Relaxed structures from a DFT study of the Ag vacancy at the top of the slip by 1/6[11-2] on (111) in Ag (Fm-3m)

They can include metastable forms and reference structures, such as a clean host or a free molecule. Learned potentials proposed many of the starting structures, and made any amorphous part.

A guest at one site (Ag107), relaxed in r2SCAN with the slip held:
107
Lattice="8.7081 -5.0276 0 0 10.0552 0 0.7547 0.4357 21.4072" pbc="T T T"
Ag 5.803 -1.675 1.145
Ag 7.255 0.838 1.144
Ag 5.808 3.353 1.148
Ag 1.451 5.863 1.145
Ag 4.354 5.864 1.144
Ag 8.707 -1.678 1.154
Ag 1.452 0.839 1.161
Ag 4.353 0.84 1.155
Ag 2.904 3.35 1.155
Ag 8.71 3.353 1.154
Ag 7.259 5.867 1.154
Ag 2.9 8.38 1.154
Ag 8.71 -3.353 3.536
Ag 4.351 -0.837 3.523
Ag 7.249 -0.837 3.52
Ag 2.904 1.676 3.539
Ag 5.809 1.682 3.527
Ag 8.709 1.671 3.519
Ag 1.451 4.186 3.523
Ag 4.362 4.19 3.527
Ag 7.261 4.192 3.527
Ag 2.9 6.696 3.52
Ag 5.802 6.706 3.519
Ag 1.451 9.219 3.536
Ag 7.257 -2.516 5.892
Ag 2.884 0.011 5.922
Ag 5.793 0.006 5.896
Ag 8.705 -0.004 5.886
Ag 1.451 2.492 5.922
Ag 4.352 2.513 5.909
Ag 7.266 2.523 5.9
Ag 2.902 5.014 5.896
Ag 5.818 5.031 5.9
Ag 8.73 5.04 5.927
Ag 1.45 7.543 5.892
Ag 4.349 7.541 5.886
Ag 8.709 -1.68 8.237
Ag 2.9 8.382 8.237
Ag 5.804 -1.677 8.255
Ag 4.303 0.83 8.268
Ag 7.25 0.848 8.258
Ag 2.87 3.312 8.268
Ag 5.809 3.354 8.272
Ag 8.743 3.391 8.266
Ag 1.449 5.865 8.255
Ag 4.359 5.855 8.258
Ag 7.308 5.876 8.266
Ag 2.19 -0.37 10.596
Ag 0.775 2.081 10.596
Ag 6.57 -2.918 10.688
Ag 5.102 -0.404 10.685
Ag 8.018 -0.413 10.681
Ag 3.669 2.119 10.702
Ag 6.564 2.104 10.706
Ag 2.201 4.62 10.685
Ag 5.104 4.632 10.706
Ag 7.997 4.617 10.703
Ag 0.757 7.149 10.688
Ag 3.651 7.15 10.681
Ag 8.02 -2.085 13.045
Ag 0.761 0.439 13.025
Ag 3.653 0.431 13.043
Ag 2.2 2.948 13.043
Ag 2.204 7.989 13.045
Ag 5.113 -2.082 13.057
Ag 6.563 0.426 13.06
Ag 8.01 2.948 13.074
Ag 5.11 2.95 13.073
Ag 0.754 5.469 13.057
Ag 3.651 5.471 13.06
Ag 6.558 5.463 13.074
Ag 8.018 -3.755 15.425
Ag 3.658 -1.24 15.423
Ag 6.563 -1.245 15.43
Ag 2.205 1.273 15.416
Ag 5.107 1.269 15.43
Ag 8.011 1.273 15.439
Ag 0.755 3.787 15.423
Ag 3.653 3.788 15.43
Ag 6.558 3.786 15.443
Ag 2.204 6.306 15.43
Ag 5.108 6.301 15.439
Ag 0.757 8.821 15.425
Ag 6.562 -2.917 17.807
Ag 2.207 -0.399 17.803
Ag 5.108 -0.404 17.804
Ag 8.012 -0.404 17.807
Ag 0.758 2.111 17.803
Ag 3.655 2.11 17.803
Ag 6.559 2.111 17.811
Ag 2.204 4.625 17.804
Ag 5.107 4.624 17.811
Ag 8.014 4.627 17.807
Ag 0.755 7.142 17.807
Ag 3.656 7.141 17.807
Ag 5.108 -2.077 20.18
Ag 8.013 -2.079 20.182
Ag 0.758 0.437 20.185
Ag 3.656 0.437 20.185
Ag 6.558 0.435 20.18
Ag 2.207 2.948 20.185
Ag 5.108 2.949 20.184
Ag 8.012 2.951 20.181
Ag 0.755 5.462 20.18
Ag 3.656 5.462 20.18
Ag 6.562 5.463 20.181
Ag 2.205 7.979 20.182

A guest at one site (Ag107), relaxed in r2SCAN with the slip held:
107
Lattice="8.7081 -5.0276 0 0 10.0552 0 0.7547 0.4357 21.4072" pbc="T T T"
Ag 5.804 -1.681 1.152
Ag 8.705 -1.672 1.152
Ag 1.453 0.839 1.153
Ag 4.354 0.839 1.164
Ag 7.254 0.839 1.153
Ag 2.904 3.351 1.164
Ag 5.804 3.351 1.164
Ag 8.711 3.356 1.152
Ag 1.447 5.866 1.152
Ag 4.354 5.863 1.153
Ag 7.262 5.866 1.152
Ag 2.905 8.375 1.152
Ag 8.716 -3.348 3.523
Ag 4.354 -0.833 3.527
Ag 7.25 -0.833 3.523
Ag 8.7 1.679 3.523
Ag 1.456 4.187 3.527
Ag 7.252 4.187 3.527
Ag 2.903 6.695 3.523
Ag 5.804 6.694 3.523
Ag 1.459 9.222 3.523
Ag 2.922 1.687 3.552
Ag 5.786 1.687 3.552
Ag 4.354 4.167 3.552
Ag 7.257 -2.514 5.884
Ag 2.92 0.029 5.885
Ag 5.789 0.028 5.884
Ag 8.708 0 5.885
Ag 1.485 2.514 5.885
Ag 7.223 2.513 5.885
Ag 2.919 5 5.884
Ag 5.788 4.999 5.885
Ag 8.708 5.028 5.885
Ag 1.451 7.542 5.884
Ag 4.354 7.541 5.885
Ag 5.806 -1.668 8.246
Ag 8.717 -1.679 8.247
Ag 1.457 0.841 8.247
Ag 7.252 0.84 8.244
Ag 4.355 0.859 8.217
Ag 2.922 3.342 8.217
Ag 5.784 3.34 8.218
Ag 8.699 3.348 8.247
Ag 1.458 5.862 8.246
Ag 4.353 5.86 8.244
Ag 7.249 5.86 8.247
Ag 2.904 8.389 8.247
Ag 6.56 -2.913 10.685
Ag 2.203 -0.403 10.692
Ag 5.106 -0.399 10.683
Ag 8.014 -0.401 10.685
Ag 0.752 2.109 10.692
Ag 3.657 2.111 10.67
Ag 6.558 2.113 10.678
Ag 2.208 4.622 10.683
Ag 5.109 4.623 10.678
Ag 8.013 4.627 10.689
Ag 0.757 7.138 10.685
Ag 3.659 7.141 10.685
Ag 5.109 -2.077 13.06
Ag 8.012 -2.077 13.064
Ag 0.754 0.435 13.066
Ag 3.657 0.438 13.057
Ag 6.559 0.437 13.057
Ag 2.208 2.948 13.057
Ag 5.107 2.949 13.052
Ag 8.01 2.949 13.058
Ag 0.756 5.463 13.06
Ag 3.658 5.462 13.057
Ag 6.559 5.463 13.058
Ag 2.207 7.977 13.064
Ag 8.011 -3.755 15.436
Ag 3.658 -1.239 15.436
Ag 6.559 -1.239 15.436
Ag 2.208 1.275 15.436
Ag 5.108 1.276 15.434
Ag 8.011 1.274 15.434
Ag 0.756 3.788 15.436
Ag 3.659 3.786 15.434
Ag 6.558 3.786 15.434
Ag 2.206 6.3 15.436
Ag 5.108 6.3 15.434
Ag 0.754 8.815 15.436
Ag 6.56 -2.917 17.809
Ag 2.207 -0.401 17.81
Ag 5.109 -0.401 17.812
Ag 8.011 -0.401 17.81
Ag 0.756 2.112 17.81
Ag 3.659 2.113 17.814
Ag 6.559 2.112 17.814
Ag 2.207 4.625 17.812
Ag 5.109 4.624 17.814
Ag 8.01 4.625 17.811
Ag 0.754 7.139 17.809
Ag 3.658 7.138 17.81
Ag 5.109 -2.08 20.184
Ag 8.011 -2.078 20.181
Ag 0.756 0.436 20.183
Ag 3.659 0.437 20.19
Ag 6.558 0.436 20.19
Ag 5.109 2.95 20.195
Ag 2.208 2.95 20.19
Ag 8.01 2.951 20.19
Ag 0.753 5.464 20.184
Ag 3.657 5.461 20.19
Ag 6.561 5.462 20.19
Ag 2.206 7.977 20.181

A guest at one site (Ag107), relaxed in r2SCAN with the slip held:
107
Lattice="8.7081 -5.0276 0 0 10.0552 0 0.7547 0.4357 21.4072" pbc="T T T"
Ag 5.798 -1.671 1.152
Ag 8.713 -1.678 1.156
Ag 1.47 0.849 1.181
Ag 4.335 0.849 1.181
Ag 7.248 0.841 1.152
Ag 2.902 3.33 1.181
Ag 5.801 3.349 1.156
Ag 8.716 3.357 1.152
Ag 1.452 5.857 1.152
Ag 4.353 5.857 1.152
Ag 7.265 5.87 1.152
Ag 2.903 8.384 1.156
Ag 8.742 -3.351 3.514
Ag 4.338 -0.81 3.514
Ag 7.257 -0.838 3.514
Ag 5.772 1.675 3.515
Ag 8.708 1.676 3.514
Ag 1.467 4.162 3.514
Ag 4.337 4.161 3.515
Ag 7.257 4.19 3.514
Ag 2.903 6.704 3.514
Ag 5.805 6.704 3.514
Ag 1.469 9.246 3.514
Ag 2.903 0.022 5.847
Ag 1.471 2.503 5.847
Ag 4.335 2.503 5.847
Ag 7.265 -2.517 5.876
Ag 5.801 0.002 5.872
Ag 8.715 -0.005 5.876
Ag 7.249 2.51 5.876
Ag 2.902 5.023 5.872
Ag 5.798 5.023 5.876
Ag 8.713 5.03 5.872
Ag 4.353 7.55 5.876
Ag 1.452 7.551 5.876
Ag 5.81 -1.677 8.247
Ag 8.71 -1.677 8.247
Ag 1.454 0.839 8.236
Ag 4.353 0.838 8.235
Ag 7.259 0.834 8.247
Ag 2.902 3.35 8.235
Ag 5.803 3.35 8.247
Ag 8.703 3.352 8.248
Ag 1.453 5.87 8.247
Ag 4.352 5.869 8.247
Ag 7.254 5.862 8.248
Ag 2.903 8.381 8.247
Ag 6.561 -2.916 10.693
Ag 2.205 -0.4 10.686
Ag 5.107 -0.401 10.684
Ag 8.013 -0.402 10.691
Ag 0.756 2.11 10.686
Ag 3.657 2.111 10.68
Ag 6.559 2.111 10.688
Ag 2.206 4.623 10.684
Ag 5.108 4.625 10.688
Ag 8.011 4.625 10.691
Ag 0.756 7.14 10.693
Ag 3.658 7.14 10.691
Ag 5.108 -2.077 13.065
Ag 8.013 -2.078 13.066
Ag 0.756 0.437 13.064
Ag 3.657 0.438 13.063
Ag 6.559 0.436 13.064
Ag 2.207 2.948 13.063
Ag 5.107 2.948 13.064
Ag 8.011 2.95 13.066
Ag 0.755 5.463 13.065
Ag 3.657 5.462 13.064
Ag 6.56 5.462 13.066
Ag 2.207 7.978 13.066
Ag 8.012 -3.754 15.439
Ag 3.657 -1.239 15.44
Ag 6.559 -1.239 15.439
Ag 2.208 1.275 15.443
Ag 5.107 1.274 15.442
Ag 8.01 1.274 15.438
Ag 0.756 3.787 15.44
Ag 3.657 3.786 15.442
Ag 6.559 3.787 15.44
Ag 2.207 6.3 15.439
Ag 5.108 6.3 15.438
Ag 0.755 8.816 15.439
Ag 6.56 -2.916 17.811
Ag 2.208 -0.401 17.819
Ag 5.107 -0.401 17.819
Ag 8.01 -0.401 17.813
Ag 0.756 2.112 17.819
Ag 3.657 2.112 17.824
Ag 6.559 2.113 17.819
Ag 2.206 4.623 17.819
Ag 5.109 4.624 17.819
Ag 8.013 4.626 17.812
Ag 0.754 7.139 17.811
Ag 3.657 7.138 17.813
Ag 5.107 -2.083 20.188
Ag 8.009 -2.074 20.188
Ag 0.757 0.437 20.19
Ag 3.657 0.437 20.2
Ag 6.558 0.437 20.189
Ag 2.207 2.949 20.2
Ag 5.107 2.949 20.2
Ag 8.014 2.953 20.189
Ag 0.75 5.464 20.188
Ag 3.657 5.461 20.189
Ag 6.565 5.464 20.189
Ag 2.208 7.973 20.188

A guest at one site (Ag107), relaxed in r2SCAN with the slip held:
107
Lattice="8.7081 -5.0276 0 0 10.0552 0 0.7547 0.4357 21.4072" pbc="T T T"
Ag 5.805 -1.676 1.143
Ag 8.724 -1.704 1.143
Ag 4.321 0.837 1.144
Ag 7.257 0.838 1.143
Ag 2.885 3.323 1.144
Ag 5.805 3.352 1.143
Ag 8.725 3.38 1.143
Ag 1.451 5.866 1.143
Ag 4.354 5.866 1.143
Ag 7.29 5.866 1.143
Ag 2.887 8.407 1.143
Ag 8.728 -3.363 3.476
Ag 4.35 -0.836 3.501
Ag 7.264 -0.843 3.505
Ag 2.884 1.665 3.477
Ag 5.797 1.672 3.505
Ag 8.709 1.685 3.505
Ag 1.451 4.185 3.501
Ag 4.346 4.185 3.505
Ag 7.261 4.192 3.501
Ag 2.902 6.712 3.505
Ag 5.814 6.7 3.505
Ag 1.452 9.24 3.476
Ag 7.259 -2.515 5.875
Ag 2.901 0.001 5.864
Ag 5.808 -0.004 5.876
Ag 8.71 0.005 5.876
Ag 1.451 2.512 5.864
Ag 4.352 2.513 5.875
Ag 7.252 2.513 5.876
Ag 2.9 5.032 5.876
Ag 5.803 5.024 5.876
Ag 8.71 5.028 5.864
Ag 1.452 7.544 5.875
Ag 4.359 7.54 5.876
Ag 8.71 -1.676 8.246
Ag 1.451 0.838 8.241
Ag 4.352 0.837 8.245
Ag 2.901 3.35 8.245
Ag 8.708 3.353 8.246
Ag 7.258 5.865 8.246
Ag 2.903 8.381 8.246
Ag 5.807 -1.677 8.252
Ag 7.257 0.838 8.254
Ag 5.804 3.351 8.253
Ag 1.451 5.867 8.252
Ag 4.354 5.866 8.254
Ag 6.56 -2.917 10.694
Ag 2.205 -0.4 10.691
Ag 5.108 -0.401 10.693
Ag 8.012 -0.404 10.694
Ag 0.756 2.11 10.691
Ag 3.656 2.111 10.692
Ag 6.56 2.112 10.696
Ag 2.206 4.624 10.693
Ag 5.11 4.625 10.696
Ag 8.013 4.626 10.692
Ag 0.754 7.14 10.694
Ag 3.656 7.14 10.694
Ag 5.108 -2.077 13.068
Ag 8.012 -2.079 13.07
Ag 0.756 0.437 13.072
Ag 3.656 0.436 13.072
Ag 6.559 0.436 13.068
Ag 2.206 2.948 13.072
Ag 5.108 2.949 13.07
Ag 8.012 2.951 13.068
Ag 0.755 5.462 13.068
Ag 3.657 5.462 13.068
Ag 6.561 5.463 13.068
Ag 2.206 7.978 13.07
Ag 8.013 -3.753 15.448
Ag 3.656 -1.24 15.448
Ag 6.559 -1.239 15.442
Ag 5.108 1.275 15.448
Ag 8.011 1.274 15.44
Ag 0.754 3.786 15.448
Ag 3.658 3.786 15.448
Ag 6.561 3.788 15.441
Ag 2.206 6.3 15.442
Ag 5.109 6.301 15.44
Ag 0.756 8.816 15.448
Ag 2.206 1.274 15.453
Ag 6.557 -2.912 17.817
Ag 2.206 -0.401 17.829
Ag 5.106 -0.401 17.818
Ag 8.007 -0.401 17.817
Ag 0.756 2.111 17.829
Ag 3.656 2.111 17.829
Ag 6.563 2.116 17.818
Ag 2.206 4.623 17.818
Ag 5.114 4.626 17.818
Ag 8.014 4.627 17.819
Ag 0.757 7.135 17.817
Ag 3.656 7.135 17.817
Ag 5.102 -2.073 20.188
Ag 8.016 -2.08 20.192
Ag 0.774 0.447 20.217
Ag 3.638 0.447 20.217
Ag 6.552 0.439 20.189
Ag 2.206 2.927 20.217
Ag 5.104 2.947 20.192
Ag 8.019 2.955 20.188
Ag 0.756 5.455 20.188
Ag 3.656 5.454 20.189
Ag 6.568 5.467 20.188
Ag 2.206 7.982 20.192

A guest at one site (Ag107), relaxed in r2SCAN with the slip held:
107
Lattice="8.7081 -5.0276 0 0 10.0552 0 0.7547 0.4357 21.4072" pbc="T T T"
Ag 5.812 -1.681 1.134
Ag 8.708 -1.681 1.13
Ag 1.432 0.827 1.106
Ag 4.346 0.834 1.134
Ag 7.258 0.847 1.134
Ag 2.895 3.347 1.134
Ag 5.81 3.354 1.13
Ag 8.708 3.374 1.105
Ag 1.451 5.874 1.134
Ag 4.362 5.862 1.134
Ag 7.276 5.855 1.105
Ag 2.898 8.382 1.13
Ag 8.708 -3.353 3.494
Ag 4.357 -0.842 3.506
Ag 7.258 -0.833 3.506
Ag 2.9 1.675 3.504
Ag 5.801 1.676 3.505
Ag 8.708 1.678 3.505
Ag 1.449 4.194 3.506
Ag 4.351 4.186 3.505
Ag 7.258 4.191 3.494
Ag 2.908 6.703 3.506
Ag 5.808 6.702 3.505
Ag 1.45 9.218 3.494
Ag 7.259 -2.514 5.874
Ag 2.901 -0.001 5.875
Ag 5.806 0 5.883
Ag 8.708 0.002 5.881
Ag 1.45 2.513 5.875
Ag 4.353 2.513 5.881
Ag 7.256 2.515 5.874
Ag 2.903 5.028 5.883
Ag 5.806 5.026 5.874
Ag 8.708 5.028 5.87
Ag 1.452 7.543 5.874
Ag 4.355 7.541 5.881
Ag 5.807 -1.677 8.255
Ag 8.709 -1.677 8.254
Ag 1.449 0.837 8.252
Ag 4.353 0.838 8.255
Ag 7.257 0.839 8.256
Ag 2.902 3.351 8.255
Ag 5.806 3.352 8.253
Ag 8.708 3.354 8.251
Ag 1.451 5.867 8.255
Ag 4.355 5.866 8.256
Ag 7.258 5.864 8.251
Ag 2.902 8.38 8.254
Ag 6.561 -2.917 10.698
Ag 2.205 -0.401 10.701
Ag 5.108 -0.402 10.696
Ag 8.012 -0.404 10.697
Ag 0.755 2.11 10.701
Ag 3.657 2.111 10.699
Ag 6.561 2.113 10.697
Ag 2.205 4.624 10.696
Ag 5.11 4.626 10.697
Ag 8.013 4.626 10.7
Ag 0.754 7.14 10.698
Ag 3.656 7.14 10.697
Ag 5.107 -2.077 13.071
Ag 8.011 -2.08 13.077
Ag 0.755 0.436 13.082
Ag 3.656 0.437 13.077
Ag 6.56 0.435 13.069
Ag 2.207 2.948 13.077
Ag 5.11 2.95 13.071
Ag 8.013 2.95 13.077
Ag 0.755 5.462 13.071
Ag 3.657 5.463 13.069
Ag 6.562 5.464 13.077
Ag 2.204 7.978 13.077
Ag 3.655 -1.239 15.447
Ag 6.555 -1.239 15.446
Ag 5.111 1.278 15.447
Ag 8.014 1.269 15.446
Ag 0.754 3.785 15.447
Ag 3.662 3.788 15.447
Ag 6.562 3.789 15.448
Ag 2.204 6.297 15.446
Ag 5.106 6.306 15.446
Ag 8.013 -3.755 15.458
Ag 2.205 1.273 15.458
Ag 0.755 8.817 15.458
Ag 6.565 -2.918 17.821
Ag 2.187 -0.391 17.847
Ag 5.1 -0.399 17.818
Ag 8.012 -0.411 17.818
Ag 0.754 2.089 17.847
Ag 3.653 2.109 17.822
Ag 6.568 2.117 17.817
Ag 2.205 4.616 17.818
Ag 5.117 4.63 17.817
Ag 8.031 4.636 17.846
Ag 0.755 7.144 17.821
Ag 3.65 7.144 17.818
Ag 5.109 -2.078 20.18
Ag 8.027 -2.106 20.18
Ag 3.624 0.435 20.18
Ag 6.56 0.436 20.18
Ag 2.189 2.921 20.18
Ag 5.109 2.95 20.18
Ag 8.029 2.978 20.179
Ag 0.755 5.463 20.18
Ag 3.657 5.463 20.18
Ag 6.593 5.464 20.179
Ag 2.19 8.005 20.18
